Relaxed point defects in Ge3TeSe2 (P3m1)

Each is one defect in a periodic cell, named by the atoms that it adds and removes. Nearby atoms may have rearranged, and its site needn't be the most stable one. Unless it was free, the lattice is the bulk crystal's, which may come from another functional.

One Se vacancy (Ge36Se23Te12), relaxed in r2SCAN+rVV10:
71
Lattice="0 0 10.4563 12.0219 6.9409 0 -12.0219 6.9409 0" pbc="T T T"
Ge -6.057 3.509 0.028
Ge 6.06 3.509 0.028
Ge -8.02 6.975 0.018
Ge -4.044 6.999 0.046
Ge 4.047 6.999 0.046
Ge 8.023 6.975 0.018
Ge -1.951 10.385 0.041
Ge 1.954 10.385 0.041
Ge -2.186 3.59 0.083
Ge 2.189 3.59 0.083
Ge 0.001 6.912 0.068
Se -3.785 4.522 1.897
Se 3.788 4.522 1.897
Se 0.001 11.538 2.044
Se -8.036 4.645 2.087
Se 0.001 4.616 2.086
Se 8.039 4.645 2.087
Se -10.057 8.038 2.065
Se 10.06 8.038 2.065
Se -6.077 8.11 2.085
Se -2.012 8.103 2.055
Se 2.015 8.103 2.055
Se 6.08 8.11 2.085
Ge -3.879 2.297 3.33
Ge 3.882 2.297 3.33
Ge -2.004 12.693 3.349
Ge 2.007 12.693 3.349
Ge 0.001 2.264 3.368
Ge -1.954 5.726 3.368
Ge 1.957 5.726 3.368
Ge -4.024 9.231 3.367
Ge 4.027 9.231 3.367
Ge 0.001 9.294 3.352
Ge -6.211 5.908 3.504
Ge 6.214 5.908 3.504
Te -8.005 6.935 5.476
Te -3.988 6.92 5.544
Te 3.991 6.92 5.544
Te 8.008 6.935 5.476
Te -6.028 10.392 5.536
Te -2.013 10.384 5.538
Te 2.016 10.384 5.538
Te 6.031 10.392 5.536
Te -1.968 3.416 5.6
Te 1.971 3.416 5.6
Te 0.001 6.909 5.63
Te 0.001 13.798 5.56
Ge -7.984 4.642 7.043
Ge 7.987 4.642 7.043
Ge -3.982 4.584 7.086
Ge 0.001 4.6 7.121
Ge 3.985 4.584 7.086
Ge -5.997 8.07 7.051
Ge -2.036 8.099 7.107
Ge 2.039 8.099 7.107
Ge 6 8.07 7.051
Ge 0.001 11.492 7.096
Ge -1.631 1.113 7.359
Ge 1.634 1.113 7.359
Se -1.95 12.745 9.135
Se 1.953 12.745 9.135
Se -4.066 2.361 9.193
Se 4.069 2.361 9.193
Se -6.054 5.804 9.173
Se -2.065 5.835 9.208
Se 2.068 5.835 9.208
Se 6.057 5.804 9.173
Se 0.001 9.218 9.196
Se -3.994 9.268 9.178
Se 3.997 9.268 9.178
Ge 0.001 0.428 9.819
